Relaxed surfaces of SrZrSi2O7 (P21/c)

Miller indices refer to the conventional cell with roughly a = 7.8 Å, b = 8.1 Å, c = 10.1 Å, beta = 111.9°. A slab's termination, or an adsorbate's site, needn't be the most stable one. Unless it was free, the lattice is the bulk crystal's, which may come from another functional.

A (100) slab (56 O, 16 Si, 8 Sr and 8 Zr atoms), relaxed in r2SCAN:
88
Lattice="8.0848 0 0 0 10.087 0 0 0 29.4828" pbc="T T F"
O 7.433 3.267 7.746
O 4.694 8.311 7.746
O 4.863 3.64 8.619
O 7.264 8.683 8.619
Si 6.474 4.013 8.737
Si 5.653 9.056 8.737
O 5.578 0.61 8.9
Sr 0.107 1.393 8.948
O 6.549 5.653 8.9
Sr 3.936 6.437 8.948
Zr 4.095 1.944 9.483
Zr 8.032 6.988 9.483
O 2.252 2.93 9.717
O 1.79 7.973 9.717
O 2.86 0.323 9.757
O 1.182 5.366 9.757
O 6.899 3.308 10.239
O 5.228 8.351 10.239
Si 2.021 4.274 10.591
Si 2.021 9.317 10.591
O 3.425 4.975 11.054
O 0.618 10.019 11.054
O 4.742 2.264 11.327
O 7.386 7.307 11.327
Si 6.166 3.043 11.667
Si 5.961 8.087 11.667
O 1.249 3.899 12.018
O 2.794 8.942 12.018
O 5.923 4.4 12.492
O 6.205 9.444 12.492
O 6.996 2 12.55
O 5.131 7.043 12.55
Zr 8.005 0.328 12.985
Zr 4.122 5.371 12.985
Sr 4.189 0.746 13.261
O 1.656 1.505 13.294
Sr 7.938 5.79 13.261
O 2.387 6.548 13.294
Si 1.706 3.116 13.416
Si 2.336 8.159 13.416
O 3.263 3.511 13.748
O 0.78 8.554 13.748
O 0.731 3.788 14.514
O 3.312 8.832 14.514
O 7.354 0.502 14.968
O 4.773 5.545 14.968
O 4.822 0.779 15.735
O 7.305 5.823 15.735
Si 6.379 1.174 16.067
Si 5.748 6.218 16.067
O 6.429 2.785 16.189
Sr 3.895 3.544 16.221
O 5.698 7.829 16.189
Sr 0.147 8.587 16.221
Zr 0.08 3.962 16.498
Zr 3.963 9.006 16.498
O 1.089 2.29 16.932
O 2.954 7.334 16.932
O 1.88 4.933 16.991
O 2.162 9.977 16.991
O 6.836 0.391 17.465
O 5.291 5.435 17.465
Si 1.919 1.247 17.816
Si 2.123 6.29 17.816
O 3.343 2.026 18.156
O 0.699 7.07 18.156
O 7.467 4.358 18.429
O 4.66 9.402 18.429
Si 6.064 0.017 18.891
Si 6.064 5.06 18.891
O 1.186 0.982 19.244
O 2.857 6.026 19.244
O 5.225 3.967 19.726
O 6.902 9.011 19.726
O 5.833 1.36 19.766
O 6.294 6.404 19.766
Zr 3.99 2.346 20
Zr 0.053 7.389 20
Sr 7.978 2.897 20.535
Sr 4.149 7.94 20.535
O 2.506 3.68 20.583
O 1.536 8.724 20.583
Si 1.61 0.277 20.746
Si 2.432 5.321 20.746
O 3.222 0.65 20.864
O 0.821 5.694 20.864
O 0.651 1.023 21.736
O 3.391 6.066 21.736

A (011) slab (56 O, 16 Si, 8 Sr and 8 Zr atoms), relaxed in r2SCAN with the first 36 atoms held:
88
Lattice="7.7823 0 0 3.7569 12.3692 0 0 0 28.2566" pbc="T T F"
O 8.788 4.052 11.956
Si 9.298 9.341 12.132
Si 4.553 9.534 12.327
O 2.81 2.126 12.396
O 5.144 1.164 12.552
O 8.019 1.619 12.611
Si 4.388 2.588 12.623
Zr 8.723 6.066 12.557
Zr 6.845 -0.001 12.694
Si 1.351 2.752 12.842
Sr 6.866 11.926 12.763
O 4.468 11.069 12.852
Sr 4.987 5.933 12.984
O 9.161 10.736 12.976
O 8.838 8.125 13.091
O 4.898 8.468 13.484
O 2.59 5.72 13.819
O 4.526 3.22 14.126
O 7.282 5.549 14.131
O 1.436 3.049 14.438
O 6.91 0.3 14.773
O 2.97 0.643 15.166
Sr 6.82 2.835 15.273
O 6.404 10.402 15.281
Si 2.674 6.016 15.414
O 3.314 10.068 15.404
Sr 8.699 9.211 15.494
Si 7.419 6.18 15.634
O 3.789 7.149 15.646
Zr 4.963 8.769 15.563
Zr 3.084 2.703 15.7
O 6.663 7.604 15.705
O 8.997 6.642 15.861
Si 11.012 11.604 15.93
Si 6.267 11.797 16.124
O 3.02 4.716 16.301
O 10.8 11.929 8.123
O 6.542 11.35 8.247
O 2.974 7.421 8.681
O 3.713 1.709 9.05
Sr 2.992 9.765 9.149
Si 2.754 0.358 9.195
O 3.38 4.683 9.178
O 6.631 7.826 9.176
Si 7.365 0.594 9.264
O 1.235 1.055 9.271
O 6.664 2.127 9.264
O 6.362 4.975 9.253
Zr 4.951 3.314 9.472
Sr 8.702 3.715 9.52
Zr 6.88 9.849 9.649
Si 3.235 6.274 9.724
Si 6.241 6.464 9.987
O 4.677 6.538 10.532
O 6.93 11.884 10.518
O 8.582 9.508 10.66
O 10.803 12.193 10.677
O 2.115 6.214 10.923
O 5.518 9.54 11.025
O 7.03 6.348 11.417
O 4.859 3.615 11.468
O 3.085 9.148 11.674
O 4.697 11.99 16.583
O 4.778 2.421 16.84
O 6.949 5.153 16.789
O 10.047 11.597 17.231
O 1.91 2.555 17.333
O 4.762 8.945 17.579
O 6.982 11.63 17.596
O 7.131 2.23 17.724
O 8.635 9.254 17.738
Si 5.567 2.305 18.27
Si 0.791 2.494 18.532
Zr 8.684 11.288 18.607
Sr 3.106 5.054 18.737
Zr 6.857 5.454 18.785
O 5.446 3.793 19.004
O 5.144 6.641 18.992
O 2.79 7.714 18.985
Si 4.443 8.174 18.993
O 5.177 0.943 19.08
O 8.427 4.085 19.078
Si 9.054 8.41 19.061
Sr 4.79 11.373 19.107
O 8.095 7.059 19.206
O 1.051 1.347 19.575
O 9.022 9.788 20.009
O 4.765 9.208 20.134

A (110) slab (56 O, 16 Si, 8 Sr and 8 Zr atoms), relaxed in r2SCAN with the first 32 atoms held:
88
Lattice="10.087 0 0 -2.8985 10.841 0 0 0 26.5716" pbc="T T F"
O 6.494 2.092 11.124
Si 8.101 2.243 11.189
O 0.458 7.517 11.737
Sr -1.458 5.746 11.858
Zr 5.329 0.557 12.033
Zr 4.004 5.917 11.966
O 3.475 1.732 12.068
Sr 0.704 0.645 12.216
O 4.056 10.247 12.24
Si 0.083 9.022 12.3
Si 5.127 9.05 12.275
O 8.777 2.232 12.655
O 4.399 7.749 12.923
O 1.405 9.757 12.854
O 2.379 5.582 13.086
O 6.449 9.518 13.068
O 5.03 4.917 13.504
O -0.988 8.853 13.485
O 7.08 6.685 13.649
O -0.014 4.678 13.718
O 5.6 1.362 13.917
O 7.423 4.188 14.331
Si 1.308 5.413 14.272
Si 6.352 5.385 14.296
Sr 3.586 2.949 14.356
O 0.815 1.862 14.504
Zr 9.048 3.037 14.538
Zr 7.474 8.518 14.606
Sr 2.849 8.689 14.714
O 0.933 6.918 14.834
Si 6.276 1.351 15.382
O 7.883 1.502 15.447
O 5.1 1.889 8.103
O 8.017 0.162 8.175
O -0.165 2.236 8.198
O 0.344 10.543 8.166
O 5.43 7.367 8.524
Si 9.353 0.743 8.719
Si 4.114 0.899 8.84
Sr 3.788 9.165 8.837
O -2.408 10.546 8.898
O 0.76 7.993 9.166
Zr -0.89 9.286 9.19
Sr 5.748 3.807 9.28
O 2.943 1.937 9.494
Zr 0.195 3.506 9.655
O 7.872 7.657 9.819
Si 6.239 7.413 9.88
O 0.532 5.478 10.003
O 4.891 0.124 10.099
Si 1.202 6.967 10.314
O 9.132 1.269 10.361
O 8.419 3.708 10.433
O 2.79 6.901 10.552
O 5.539 8.708 10.726
O 5.916 6.07 10.829
Si 2.952 2.708 10.905
O 3.784 4.089 10.857
O -0.626 9.865 11.097
O 1.335 2.931 11.16
O 2.955 0.663 15.411
O 2.018 4.57 15.474
Si 1.338 0.886 15.666
O 5.562 8.365 15.743
O -2.393 10.346 15.714
O 5.94 5.727 15.846
O -1.399 7.534 16.02
O 3.059 10.727 16.139
O 5.245 2.325 16.211
Si 0.19 7.467 16.258
O -0.601 3.47 16.473
O 0.859 8.957 16.569
Si 5.239 7.022 16.691
O 3.607 6.778 16.753
Zr 4.095 0.088 16.917
O 1.347 1.657 17.078
Sr 5.731 10.628 17.291
Zr 2.281 5.149 17.382
O 0.632 6.442 17.406
Si 0.176 2.695 17.732
O 3.799 3.889 17.673
Sr 7.691 5.27 17.735
Si 5.024 2.851 17.853
O 6.049 7.067 18.048
O 4.455 1.358 18.373
O 6.36 3.432 18.397
O 1.048 3.892 18.405
O 9.277 1.704 18.468
